Relaxed structures from a DFT study of B on Si's site at the C core of the basal 90° Shockley partial in SiC (P63mc)

They can include metastable forms and reference structures, such as a clean host or a free molecule. Learned potentials proposed many of the starting structures, and made any amorphous part.

The defect in the dipole's cell (BC448Si447, charge +1), relaxed in r2SCAN:
896
Lattice="19.5527 -20.1928 -1.5565 17.7566 20.1928 1.5522 0 0 12.3107" pbc="T T T"
Si 8.998 -2.372 -0.169
C 8.893 -5.491 -0.06
C 17.58 -17.965 -0.012
Si 19.371 -17.342 -0.007
C 19.456 -15.449 -0.008
Si 15.939 -14.795 -0.009
Si 21.243 -14.824 -0.007
C 15.97 -12.904 -0.01
C 21.284 -12.922 -0.01
Si 14.206 -12.275 -0.011
Si 19.512 -12.288 -0.009
Si 24.855 -12.315 -0.016
C 14.204 -10.4 -0.012
C 19.521 -10.396 -0.01
C 24.867 -10.403 -0.011
Si 12.429 -9.79 -0.014
Si 17.743 -9.765 -0.01
Si 23.085 -9.758 -0.01
Si 28.433 -9.765 -0.013
C 12.411 -7.913 -0.019
C 17.72 -7.872 -0.01
C 23.076 -7.847 -0.009
C 28.442 -7.835 -0.007
Si 8.884 -7.349 -0.034
Si 14.171 -7.283 -0.01
Si 19.49 -7.241 -0.009
Si 24.859 -7.2 -0.007
Si 30.235 -7.207 -0.016
C 14.126 -5.4 -0.006
C 19.434 -5.35 -0.009
C 24.829 -5.288 -0.003
C 30.261 -5.29 -0.02
Si 10.648 -4.889 -0.014
Si 5.414 -4.802 -0.018
Si 15.873 -4.747 -0.007
Si 21.201 -4.707 -0.009
Si 32.082 -4.69 -0.011
Si 26.618 -4.619 0.031
C 10.662 -3.048 -0.006
C 5.506 -2.911 -0.014
C 15.761 -2.853 0
C 21.081 -2.811 -0.012
C 32.164 -2.784 -0.016
Si 13.976 -2.254 0.007
Si 3.796 -2.235 0.012
Si 19.262 -2.197 -0.007
Si 24.64 -2.116 0.011
Si 30.375 -2.108 -0.028
C 13.703 -0.368 0.019
C 19.045 -0.312 -0.005
C 36.014 -0.304 -0.004
C 26.562 -2.685 0.091
C 4.071 -0.346 0.072
Si 5.954 0.242 0.13
Si 11.893 0.236 0.111
Si 27.168 0.537 0.371
C 8.089 -2.994 1.369
Si 25.076 0.535 1.403
C 20.233 -17.98 1.535
C 22.121 -15.467 1.533
C 16.807 -15.432 1.529
Si 23.92 -14.852 1.527
Si 18.585 -14.808 1.53
C 13.326 -12.881 1.529
C 18.624 -12.912 1.529
C 23.955 -12.942 1.525
Si 16.857 -12.281 1.528
Si 22.179 -12.296 1.529
C 11.549 -10.408 1.526
C 16.86 -10.397 1.527
C 22.192 -10.396 1.529
C 27.54 -10.414 1.525
Si 9.772 -9.806 1.523
Si 15.085 -9.776 1.527
Si 20.409 -9.762 1.529
Si 25.761 -9.757 1.527
C 9.764 -7.938 1.511
C 15.062 -7.891 1.525
C 20.391 -7.862 1.529
C 25.762 -7.835 1.531
Si 11.53 -7.326 1.526
Si 16.825 -7.256 1.528
Si 22.168 -7.227 1.53
Si 27.549 -7.19 1.536
C 11.506 -5.461 1.531
C 6.265 -5.443 1.516
C 16.77 -5.369 1.53
C 22.117 -5.331 1.531
C 27.557 -5.27 1.547
Si 8.035 -4.861 1.461
Si 13.233 -4.778 1.53
Si 18.525 -4.726 1.53
Si 23.892 -4.677 1.533
Si 29.385 -4.657 1.533
C 2.894 -2.869 1.541
C 13.138 -2.874 1.541
C 18.405 -2.831 1.531
C 23.773 -2.782 1.535
C 29.454 -2.76 1.533
Si 6.386 -2.331 1.533
Si 11.353 -2.28 1.542
Si 16.603 -2.216 1.538
Si 21.936 -2.175 1.531
Si 33.118 -2.174 1.528
C 16.364 -0.33 1.546
C 21.687 -0.292 1.528
C 33.362 -0.281 1.501
Si 19.888 0.329 1.536
Si 35.162 0.336 1.525
Si 29.926 0.395 1.524
C 8.999 1.96 1.486
C 14.374 2.177 1.544
C 19.722 2.221 1.539
Si 10.743 2.727 1.523
Si 16.151 2.822 1.541
Si 21.468 2.866 1.538
Si 31.858 2.894 1.545
C 10.685 4.635 1.532
C 5.252 4.691 1.542
C 16.065 4.711 1.541
C 21.395 4.751 1.544
C 31.921 4.781 1.544
Si 7.061 5.293 1.518
Si 12.467 5.306 1.54
Si 17.838 5.356 1.541
Si 28.425 5.459 1.548
C 7.081 7.217 1.531
C 12.442 7.218 1.541
C 17.797 7.251 1.542
C 23.118 7.285 1.547
C 28.425 7.325 1.543
Si 10.655 7.849 1.539
Si 16.013 7.87 1.542
Si 21.342 7.89 1.544
Si 26.651 7.917 1.548
C 10.658 9.767 1.543
C 16.007 9.764 1.544
C 21.331 9.769 1.542
C 26.644 9.781 1.538
Si 14.23 10.401 1.544
Si 19.559 10.398 1.543
Si 24.868 10.387 1.54
C 14.253 12.307 1.547
C 19.576 12.29 1.544
C 24.868 12.258 1.535
Si 16.041 12.93 1.547
Si 21.35 12.903 1.542
C 16.098 14.824 1.549
C 21.397 14.787 1.543
Si 17.893 15.45 1.55
Si 27.661 -2.093 1.607
C 10.941 -0.357 1.592
C 1.351 -0.317 1.551
Si 3.159 0.303 1.568
Si 14.538 0.288 1.572
C 3.357 2.193 1.555
C 30.083 2.289 1.559
C 24.909 2.387 1.551
Si 5.183 2.794 1.554
Si 26.662 2.992 1.602
C 26.664 4.848 1.573
Si 23.146 5.405 1.55
C 18.008 17.346 1.556
Si 16.258 17.994 1.553
C 28.155 -0.239 1.737
B 9.404 0.347 1.729
C 6.784 -0.491 1.769
C 8.328 -0.473 2.486
Si 8.821 -2.322 2.919
Si 8.882 -7.337 3.045
C 8.879 -5.471 3.019
Si 24.681 -2.12 3.043
C 24.406 -0.237 3
C 30.819 -0.249 3.015
Si 22.551 0.36 3.046
Si 7.936 2.71 2.997
C 7.958 4.63 3.037
C 17.576 -17.964 3.067
Si 19.367 -17.341 3.072
C 19.454 -15.448 3.07
Si 15.95 -14.782 3.069
Si 21.242 -14.823 3.07
C 15.977 -12.897 3.068
C 21.283 -12.921 3.068
Si 14.209 -12.277 3.069
Si 19.511 -12.288 3.068
Si 24.855 -12.313 3.062
C 14.207 -10.403 3.067
C 19.521 -10.396 3.068
C 24.868 -10.402 3.066
Si 12.433 -9.795 3.064
Si 17.742 -9.767 3.067
Si 23.085 -9.757 3.068
Si 28.433 -9.763 3.067
C 12.418 -7.924 3.059
C 17.719 -7.873 3.067
C 23.076 -7.847 3.069
C 28.442 -7.834 3.075
Si 14.173 -7.282 3.061
Si 19.489 -7.242 3.068
Si 24.859 -7.201 3.069
Si 30.235 -7.207 3.076
C 14.129 -5.401 3.06
C 19.433 -5.352 3.069
C 24.831 -5.29 3.069
C 30.263 -5.291 3.085
Si 5.411 -4.811 3.064
Si 10.618 -4.831 3.053
Si 15.872 -4.745 3.068
Si 21.198 -4.708 3.069
Si 32.088 -4.698 3.075
Si 26.622 -4.622 3.076
C 5.503 -2.931 3.069
C 10.572 -2.936 3.066
C 15.76 -2.85 3.072
C 21.076 -2.815 3.068
C 32.184 -2.803 3.079
C 26.57 -2.689 3.078
Si 3.787 -2.245 3.08
Si 13.969 -2.247 3.081
Si 19.259 -2.199 3.07
Si 30.412 -2.112 3.07
C 13.66 -0.366 3.121
C 3.981 -0.348 3.11
C 19.034 -0.315 3.066
C 36.004 -0.302 3.075
Si 5.773 0.248 3.149
Si 0.505 0.321 3.093
Si 17.234 0.313 3.076
Si 32.564 0.361 3.053
C 6.066 2.134 3.082
C 11.666 2.123 3.091
C 17.066 2.205 3.076
C 22.352 2.247 3.079
C 32.711 2.255 3.077
C 27.526 2.377 3.148
Si 2.487 2.831 3.096
Si 13.454 2.786 3.09
Si 18.824 2.844 3.075
Si 24.069 2.93 3.1
Si 34.486 2.871 3.078
Si 29.276 2.999 3.093
C 13.377 4.68 3.08
C 18.739 4.731 3.079
C 24.029 4.802 3.1
C 29.299 4.852 3.083
Si 9.76 5.272 3.067
Si 15.158 5.336 3.081
Si 20.5 5.375 3.081
Si 25.782 5.446 3.107
Si 31.07 5.436 3.083
C 9.76 7.2 3.076
C 15.122 7.238 3.081
C 20.463 7.264 3.081
C 25.769 7.314 3.09
Si 7.979 7.858 3.073
Si 13.333 7.859 3.081
Si 18.683 7.88 3.081
Si 23.994 7.906 3.085
Si 29.31 7.919 3.082
C 13.332 9.764 3.083
C 18.673 9.767 3.081
C 23.984 9.774 3.079
Si 11.553 10.417 3.082
Si 16.899 10.4 3.082
Si 22.213 10.394 3.081
C 11.569 12.341 3.086
C 16.921 12.298 3.084
C 22.221 12.277 3.08
Si 18.701 12.919 3.084
Si 23.993 12.875 3.074
Si 13.367 12.95 3.084
C 18.757 14.809 3.087
C 13.413 14.85 3.086
Si 20.541 15.43 3.085
Si 15.223 15.467 3.088
C 15.33 17.365 3.089
Si 18.914 17.98 3.095
Si 11.78 0.23 3.178
Si 27.874 0.564 3.443
Si 8.33 0.226 4.336
C 8.057 -2.995 4.493
Si 29.97 0.54 4.473
C 8.793 2.084 4.53
C 20.232 -17.979 4.61
Si 22.036 -17.359 4.615
C 22.121 -15.465 4.609
C 16.805 -15.434 4.608
Si 18.584 -14.81 4.61
Si 23.919 -14.849 4.604
C 13.322 -12.888 4.607
C 18.624 -12.913 4.608
C 23.955 -12.94 4.603
Si 16.857 -12.281 4.608
Si 22.179 -12.296 4.606
C 11.55 -10.409 4.603
C 16.86 -10.397 4.607
C 22.192 -10.395 4.607
C 27.539 -10.414 4.603
Si 9.773 -9.807 4.598
Si 15.085 -9.775 4.604
Si 20.41 -9.761 4.607
Si 25.76 -9.756 4.606
C 9.766 -7.941 4.583
C 15.062 -7.889 4.602
C 20.393 -7.86 4.607
C 25.761 -7.832 4.609
Si 11.529 -7.324 4.589
Si 16.824 -7.256 4.605
Si 22.17 -7.224 4.607
Si 27.544 -7.18 4.614
C 6.259 -5.457 4.595
C 11.508 -5.458 4.581
C 16.77 -5.37 4.606
C 22.124 -5.326 4.608
C 27.534 -5.246 4.626
Si 8.02 -4.862 4.554
Si 13.249 -4.799 4.602
Si 18.525 -4.726 4.607
Si 23.903 -4.67 4.606
Si 29.339 -4.606 4.61
C 2.894 -2.864 4.62
C 13.181 -2.917 4.611
C 18.406 -2.833 4.609
C 23.807 -2.767 4.598
C 29.337 -2.631 4.606
Si 11.418 -2.364 4.627
Si 6.373 -2.296 4.61
Si 16.608 -2.217 4.611
Si 21.947 -2.173 4.6
Si 33.129 -2.175 4.61
C 1.361 -0.317 4.641
C 16.39 -0.331 4.612
C 21.687 -0.293 4.576
C 33.362 -0.282 4.607
Si 14.581 0.289 4.626
Si 19.886 0.328 4.596
Si 35.16 0.337 4.618
Si 25.116 0.387 4.598
C 3.367 2.188 4.639
C 14.397 2.18 4.618
C 19.717 2.221 4.613
C 24.956 2.286 4.632
C 30.141 2.391 4.622
Si 10.683 2.693 4.604
Si 5.197 2.786 4.637
Si 16.162 2.826 4.617
Si 21.461 2.866 4.615
Si 31.892 2.937 4.619
C 10.656 4.62 4.614
C 5.256 4.687 4.623
C 16.072 4.714 4.618
C 21.392 4.752 4.619
C 26.662 4.835 4.649
C 31.941 4.809 4.62
Si 7.063 5.293 4.597
Si 12.454 5.298 4.617
Si 17.841 5.358 4.618
Si 23.14 5.418 4.626
Si 28.425 5.448 4.631
C 7.082 7.218 4.609
C 12.436 7.214 4.619
C 17.8 7.252 4.62
C 23.115 7.293 4.623
C 28.425 7.317 4.623
Si 10.653 7.853 4.615
Si 16.015 7.872 4.619
Si 21.34 7.892 4.621
Si 26.651 7.915 4.626
C 10.658 9.77 4.62
C 16.008 9.766 4.621
C 21.328 9.77 4.619
C 26.644 9.778 4.616
Si 14.23 10.404 4.621
Si 19.558 10.398 4.621
Si 24.869 10.387 4.617
C 14.252 12.311 4.623
C 19.573 12.289 4.622
C 24.868 12.26 4.611
Si 16.041 12.93 4.623
Si 21.348 12.9 4.62
C 16.097 14.825 4.625
C 21.393 14.783 4.621
Si 17.893 15.451 4.626
C 18.007 17.35 4.632
Si 16.254 17.995 4.63
Si 27.379 -2.065 4.673
C 6.589 -0.401 4.694
Si 3.177 0.299 4.665
Si 26.667 2.973 4.675
C 11.016 -0.533 4.828
C 26.891 -0.233 4.798
C 9.488 -0.554 5.518
Si 8.975 -2.386 5.97
C 17.581 -17.965 6.144
Si 19.371 -17.342 6.15
C 19.457 -15.45 6.148
Si 15.939 -14.795 6.146
Si 21.244 -14.824 6.149
C 15.971 -12.904 6.145
C 21.285 -12.922 6.146
Si 14.206 -12.275 6.144
Si 19.513 -12.288 6.146
Si 24.854 -12.312 6.142
C 14.205 -10.401 6.143
C 19.521 -10.396 6.145
C 24.866 -10.401 6.145
Si 12.43 -9.792 6.141
Si 17.743 -9.766 6.145
Si 23.084 -9.757 6.146
Si 28.433 -9.764 6.143
C 12.412 -7.917 6.135
C 17.72 -7.872 6.144
C 23.076 -7.846 6.147
C 28.442 -7.835 6.148
Si 8.883 -7.353 6.118
Si 14.172 -7.285 6.141
Si 19.49 -7.241 6.145
Si 24.858 -7.2 6.148
Si 30.235 -7.207 6.14
C 8.89 -5.5 6.089
C 14.131 -5.406 6.144
C 19.435 -5.351 6.146
C 30.261 -5.29 6.135
Si 10.645 -4.89 6.133
Si 5.406 -4.815 6.132
Si 15.876 -4.749 6.146
Si 21.201 -4.707 6.145
Si 32.082 -4.69 6.144
C 10.652 -3.056 6.143
C 5.487 -2.929 6.133
C 21.083 -2.811 6.142
C 32.164 -2.784 6.14
Si 19.264 -2.198 6.145
Si 30.375 -2.108 6.127
C 19.049 -0.313 6.146
C 24.229 -0.261 6.102
C 30.643 -0.217 6.08
Si 22.485 0.351 6.127
Si 32.497 0.371 6.125
C 11.691 2.122 6.139
C 22.343 2.247 6.15
Si 7.948 2.732 6.105
Si 13.469 2.799 6.148
C 7.958 4.646 6.137
Si 9.759 5.287 6.147
C 24.828 -5.287 6.152
Si 26.618 -4.619 6.187
C 15.774 -2.857 6.152
C 26.562 -2.685 6.247
Si 13.993 -2.254 6.152
Si 3.786 -2.239 6.165
Si 24.64 -2.116 6.167
C 13.783 -0.366 6.173
C 4.048 -0.346 6.226
C 36.013 -0.304 6.151
Si 11.995 0.232 6.208
Si 0.5 0.323 6.169
Si 17.238 0.312 6.155
C 6.097 2.141 6.192
C 17.067 2.204 6.157
C 32.699 2.257 6.156
C 27.513 2.354 6.227
Si 18.826 2.842 6.155
Si 24.064 2.934 6.153
Si 29.267 2.947 6.176
Si 34.482 2.868 6.16
C 13.383 4.689 6.154
C 18.74 4.73 6.158
C 24.026 4.804 6.158
C 29.293 4.821 6.169
Si 15.163 5.341 6.155
Si 20.501 5.374 6.159
Si 25.782 5.443 6.181
Si 31.063 5.425 6.161
C 9.76 7.21 6.154
C 15.125 7.241 6.157
C 20.463 7.263 6.16
C 25.769 7.312 6.167
Si 7.978 7.861 6.152
Si 13.336 7.861 6.156
Si 18.684 7.879 6.159
Si 23.994 7.904 6.162
Si 29.31 7.92 6.16
C 13.334 9.765 6.158
C 18.673 9.766 6.159
C 23.984 9.773 6.156
Si 11.556 10.413 6.16
Si 16.899 10.4 6.16
Si 22.212 10.391 6.158
C 11.575 12.33 6.164
C 16.919 12.298 6.162
C 22.218 12.273 6.158
Si 13.37 12.948 6.165
Si 18.7 12.919 6.161
Si 23.991 12.868 6.152
C 13.419 14.847 6.168
C 18.755 14.81 6.164
Si 20.539 15.43 6.162
Si 15.226 15.466 6.166
C 15.337 17.364 6.17
Si 18.913 17.98 6.174
Si 5.912 0.246 6.274
Si 27.168 0.537 6.526
Si 9.413 0.216 7.33
C 8.068 -3.029 7.511
Si 8.028 -4.879 7.608
Si 25.075 0.535 7.559
C 8.976 2.101 7.577
C 20.235 -17.981 7.692
C 22.123 -15.468 7.69
C 16.807 -15.432 7.684
Si 23.922 -14.854 7.686
Si 18.585 -14.808 7.685
C 13.326 -12.881 7.684
C 18.624 -12.912 7.684
C 23.956 -12.944 7.683
Si 16.857 -12.282 7.683
Si 22.18 -12.297 7.685
C 11.549 -10.408 7.682
C 16.86 -10.397 7.683
C 22.192 -10.396 7.685
C 27.54 -10.415 7.683
Si 9.773 -9.806 7.678
Si 15.085 -9.777 7.682
Si 20.409 -9.763 7.685
Si 25.761 -9.758 7.684
C 9.765 -7.939 7.666
C 15.063 -7.893 7.68
C 20.391 -7.862 7.685
C 25.762 -7.835 7.686
Si 11.531 -7.329 7.678
Si 16.825 -7.258 7.683
Si 22.168 -7.227 7.686
Si 27.549 -7.19 7.692
C 6.257 -5.454 7.67
C 11.512 -5.466 7.679
C 16.773 -5.371 7.684
C 22.117 -5.331 7.686
C 27.557 -5.27 7.703
Si 13.245 -4.791 7.68
Si 18.528 -4.727 7.685
Si 23.891 -4.677 7.689
Si 29.385 -4.657 7.689
C 2.891 -2.871 7.698
C 13.171 -2.898 7.69
C 18.412 -2.833 7.686
C 23.772 -2.782 7.69
C 29.454 -2.76 7.689
Si 6.364 -2.364 7.673
Si 11.405 -2.316 7.669
Si 16.615 -2.217 7.69
Si 21.935 -2.175 7.687
Si 33.118 -2.174 7.683
C 11.155 -0.425 7.727
C 1.346 -0.317 7.709
C 16.394 -0.331 7.705
C 21.686 -0.293 7.684
C 33.362 -0.281 7.657
Si 3.148 0.303 7.725
Si 14.585 0.289 7.72
Si 19.887 0.328 7.693
Si 35.163 0.336 7.681
Si 29.926 0.395 7.679
C 3.356 2.193 7.713
C 14.386 2.18 7.698
C 19.722 2.221 7.694
C 30.083 2.289 7.714
C 24.909 2.387 7.706
Si 5.181 2.797 7.706
Si 10.758 2.767 7.664
Si 16.158 2.825 7.696
Si 21.467 2.866 7.693
Si 31.858 2.894 7.7
C 5.251 4.694 7.699
C 10.691 4.662 7.687
C 16.069 4.714 7.696
C 21.395 4.751 7.699
C 26.664 4.848 7.729
C 31.921 4.78 7.699
Si 7.056 5.305 7.675
Si 12.473 5.32 7.693
Si 17.84 5.357 7.696
Si 23.146 5.405 7.706
Si 28.425 5.458 7.704
C 7.08 7.224 7.691
C 12.445 7.227 7.696
C 17.799 7.252 7.698
C 23.118 7.285 7.702
C 28.426 7.324 7.698
Si 10.656 7.854 7.695
Si 16.015 7.872 7.697
Si 21.342 7.888 7.699
Si 26.651 7.917 7.703
C 10.658 9.77 7.699
C 16.008 9.765 7.699
C 21.329 9.767 7.697
C 26.644 9.779 7.693
Si 14.23 10.402 7.7
Si 19.558 10.397 7.698
Si 24.867 10.384 7.695
C 14.252 12.308 7.703
C 19.572 12.288 7.7
C 24.866 12.254 7.689
Si 16.041 12.93 7.702
Si 21.347 12.898 7.697
C 16.098 14.824 7.705
C 21.389 14.781 7.698
Si 17.893 15.45 7.705
C 18.008 17.346 7.711
Si 16.257 17.994 7.708
Si 27.66 -2.093 7.763
Si 26.661 2.992 7.757
C 6.725 -0.526 7.893
C 28.155 -0.239 7.892
C 8.235 -0.516 8.547
Si 8.811 -2.349 9.039
Si 7.946 2.715 9.135
C 17.576 -17.964 9.223
Si 19.367 -17.341 9.228
C 19.454 -15.448 9.225
Si 15.949 -14.782 9.224
Si 21.241 -14.823 9.226
C 15.977 -12.896 9.224
C 21.283 -12.922 9.223
Si 14.208 -12.277 9.224
Si 19.511 -12.288 9.224
Si 24.859 -12.319 9.22
C 14.207 -10.402 9.222
C 19.521 -10.396 9.224
C 24.87 -10.406 9.222
Si 12.432 -9.795 9.22
Si 17.742 -9.767 9.223
Si 23.086 -9.759 9.223
Si 28.433 -9.764 9.223
C 12.418 -7.924 9.215
C 17.719 -7.873 9.223
C 23.077 -7.848 9.224
C 28.442 -7.835 9.231
Si 8.882 -7.34 9.2
Si 14.175 -7.287 9.217
Si 19.489 -7.242 9.224
Si 24.859 -7.202 9.225
Si 30.235 -7.208 9.232
C 8.879 -5.473 9.174
C 14.135 -5.407 9.216
C 19.433 -5.352 9.226
C 24.831 -5.291 9.225
C 30.263 -5.291 9.24
Si 5.411 -4.817 9.219
Si 10.621 -4.839 9.193
Si 15.878 -4.748 9.223
Si 21.199 -4.709 9.225
Si 32.088 -4.698 9.23
Si 26.621 -4.622 9.231
C 5.502 -2.938 9.229
C 10.581 -2.941 9.198
C 15.773 -2.853 9.227
C 21.076 -2.816 9.225
C 32.184 -2.803 9.235
C 26.57 -2.689 9.234
Si 3.785 -2.25 9.238
Si 13.991 -2.248 9.225
Si 19.26 -2.199 9.228
Si 24.68 -2.12 9.199
Si 30.412 -2.112 9.226
C 19.036 -0.315 9.228
C 36.004 -0.302 9.233
C 24.406 -0.237 9.155
C 30.819 -0.249 9.17
Si 17.238 0.312 9.239
Si 22.55 0.36 9.203
Si 32.564 0.361 9.208
C 6.077 2.123 9.23
C 11.672 2.125 9.23
C 17.068 2.204 9.234
C 22.352 2.247 9.235
C 32.711 2.255 9.233
Si 13.464 2.792 9.237
Si 18.825 2.844 9.232
Si 34.485 2.871 9.234
Si 29.276 2.999 9.249
C 7.962 4.629 9.196
C 13.38 4.684 9.233
C 18.74 4.731 9.235
C 29.299 4.852 9.238
Si 9.764 5.279 9.222
Si 15.161 5.339 9.236
Si 20.5 5.375 9.237
Si 31.07 5.436 9.238
C 9.76 7.203 9.233
C 15.123 7.239 9.236
C 20.463 7.264 9.238
C 25.77 7.313 9.246
Si 7.979 7.856 9.233
Si 13.335 7.861 9.237
Si 18.684 7.879 9.237
Si 23.994 7.905 9.241
Si 29.31 7.919 9.238
C 13.333 9.766 9.239
C 18.673 9.766 9.237
C 23.984 9.773 9.235
Si 11.554 10.418 9.239
Si 16.899 10.399 9.238
Si 22.211 10.391 9.236
C 11.569 12.341 9.242
C 16.92 12.297 9.24
C 22.218 12.272 9.235
Si 18.7 12.918 9.24
Si 23.99 12.868 9.228
Si 13.367 12.95 9.24
C 18.755 14.808 9.243
C 13.413 14.85 9.241
Si 20.539 15.427 9.24
Si 15.223 15.467 9.243
C 15.331 17.365 9.245
C 3.972 -0.352 9.269
C 13.713 -0.364 9.272
Si 5.755 0.236 9.294
Si 11.875 0.237 9.272
Si 0.505 0.321 9.252
C 27.526 2.377 9.304
Si 2.489 2.83 9.254
Si 24.069 2.93 9.256
C 24.029 4.802 9.256
Si 25.782 5.446 9.262
Si 18.912 17.979 9.252
Si 27.874 0.564 9.599
Si 8.31 0.224 10.319
C 8.076 -2.973 10.65
Si 29.97 0.54 10.629
C 9.765 -7.938 10.74
Si 11.529 -7.323 10.744
C 11.508 -5.45 10.736
Si 8.034 -4.86 10.713
C 21.687 -0.293 10.734
C 8.815 2.047 10.685
Si 10.693 2.687 10.744
C 20.233 -17.979 10.765
Si 22.039 -17.359 10.771
C 22.121 -15.466 10.763
C 16.805 -15.434 10.763
Si 23.92 -14.853 10.759
Si 18.584 -14.809 10.765
C 13.322 -12.888 10.763
C 18.623 -12.913 10.763
C 23.955 -12.944 10.757
Si 16.857 -12.281 10.763
Si 22.179 -12.297 10.761
C 11.549 -10.407 10.759
C 16.86 -10.396 10.763
C 22.192 -10.397 10.762
C 27.54 -10.417 10.758
Si 9.773 -9.806 10.754
Si 15.085 -9.774 10.761
Si 20.41 -9.762 10.762
Si 25.762 -9.758 10.761
C 15.061 -7.888 10.76
C 20.393 -7.86 10.763
C 25.761 -7.834 10.764
Si 16.824 -7.256 10.762
Si 22.171 -7.224 10.763
Si 27.544 -7.181 10.77
C 6.268 -5.446 10.753
C 16.769 -5.369 10.764
C 22.124 -5.326 10.764
C 27.534 -5.246 10.781
Si 13.257 -4.81 10.755
Si 18.525 -4.726 10.765
Si 23.903 -4.67 10.762
Si 29.339 -4.606 10.765
C 2.897 -2.864 10.779
C 13.2 -2.923 10.759
C 18.404 -2.832 10.767
C 23.807 -2.767 10.754
C 29.337 -2.632 10.761
Si 11.444 -2.435 10.772
Si 6.379 -2.292 10.763
Si 16.606 -2.217 10.771
Si 21.947 -2.173 10.757
Si 33.128 -2.175 10.765
Si 27.379 -2.065 10.829
C 6.62 -0.403 10.838
C 1.365 -0.317 10.8
C 16.383 -0.331 10.781
C 33.362 -0.282 10.763
Si 3.182 0.298 10.828
Si 14.572 0.29 10.792
Si 19.887 0.328 10.755
Si 35.16 0.337 10.774
Si 25.116 0.387 10.754
C 3.375 2.186 10.796
C 14.395 2.179 10.773
C 19.717 2.221 10.77
C 24.956 2.286 10.787
C 30.14 2.391 10.777
Si 5.209 2.777 10.795
Si 16.163 2.825 10.773
Si 21.461 2.866 10.771
Si 31.891 2.937 10.774
Si 26.668 2.973 10.831
C 10.658 4.612 10.764
C 5.262 4.678 10.78
C 16.07 4.713 10.773
C 21.392 4.752 10.775
C 26.662 4.835 10.804
C 31.941 4.809 10.775
Si 7.072 5.27 10.764
Si 12.455 5.295 10.77
Si 17.841 5.357 10.774
Si 23.14 5.418 10.782
Si 28.425 5.448 10.787
C 7.086 7.203 10.77
C 12.436 7.212 10.773
C 17.799 7.252 10.776
C 23.115 7.293 10.779
C 28.426 7.318 10.779
Si 10.653 7.85 10.773
Si 16.014 7.871 10.775
Si 21.34 7.892 10.777
Si 26.651 7.916 10.782
C 10.658 9.768 10.776
C 16.008 9.765 10.777
C 21.328 9.77 10.776
C 26.644 9.778 10.771
Si 14.23 10.404 10.777
Si 19.558 10.398 10.776
Si 24.869 10.386 10.772
C 14.252 12.31 10.779
C 19.573 12.288 10.778
C 24.868 12.26 10.767
Si 16.041 12.93 10.779
Si 21.347 12.899 10.775
C 16.097 14.825 10.781
C 21.392 14.781 10.777
Si 17.893 15.451 10.783
C 18.007 17.35 10.79
Si 16.254 17.994 10.786
C 11.013 -0.56 10.857
C 26.891 -0.233 10.953
C 9.634 -0.702 11.19
C 30.643 -0.216 12.235
C 24.23 -0.261 12.258
Si 0.501 0.323 12.325
Si 17.231 0.313 12.317
Si 22.486 0.351 12.283
Si 32.497 0.371 12.281
C 11.677 2.107 12.28
C 17.064 2.204 12.314
C 22.344 2.247 12.306
C 32.699 2.257 12.312
Si 7.973 2.648 12.299
Si 13.464 2.789 12.3
Si 18.824 2.842 12.312
Si 24.064 2.935 12.309
Si 29.268 2.947 12.331
Si 34.481 2.868 12.315
C 7.975 4.594 12.305
C 13.377 4.679 12.309
C 18.739 4.729 12.313
C 24.027 4.804 12.314
C 29.293 4.821 12.324
Si 9.762 5.267 12.306
Si 15.159 5.336 12.311
Si 20.5 5.374 12.315
Si 25.782 5.444 12.336
Si 31.063 5.425 12.316
C 9.76 7.197 12.31
C 15.122 7.237 12.313
C 20.463 7.264 12.316
C 25.769 7.312 12.323
Si 7.981 7.855 12.308
Si 13.334 7.857 12.312
Si 18.683 7.879 12.315
Si 23.994 7.905 12.318
Si 29.31 7.921 12.315
C 13.334 9.762 12.314
C 18.673 9.766 12.315
C 23.985 9.774 12.313
Si 11.556 10.412 12.316
Si 16.899 10.4 12.316
Si 22.213 10.394 12.314
C 11.575 12.329 12.319
C 16.92 12.298 12.318
C 22.222 12.277 12.313
Si 13.37 12.947 12.32
Si 18.701 12.919 12.317
Si 23.996 12.872 12.308
C 13.419 14.847 12.323
C 18.757 14.81 12.32
Si 20.541 15.431 12.319
Si 15.226 15.466 12.322
C 15.337 17.364 12.326
Si 18.916 17.98 12.332
C 6.11 2.127 12.352
C 27.513 2.354 12.382
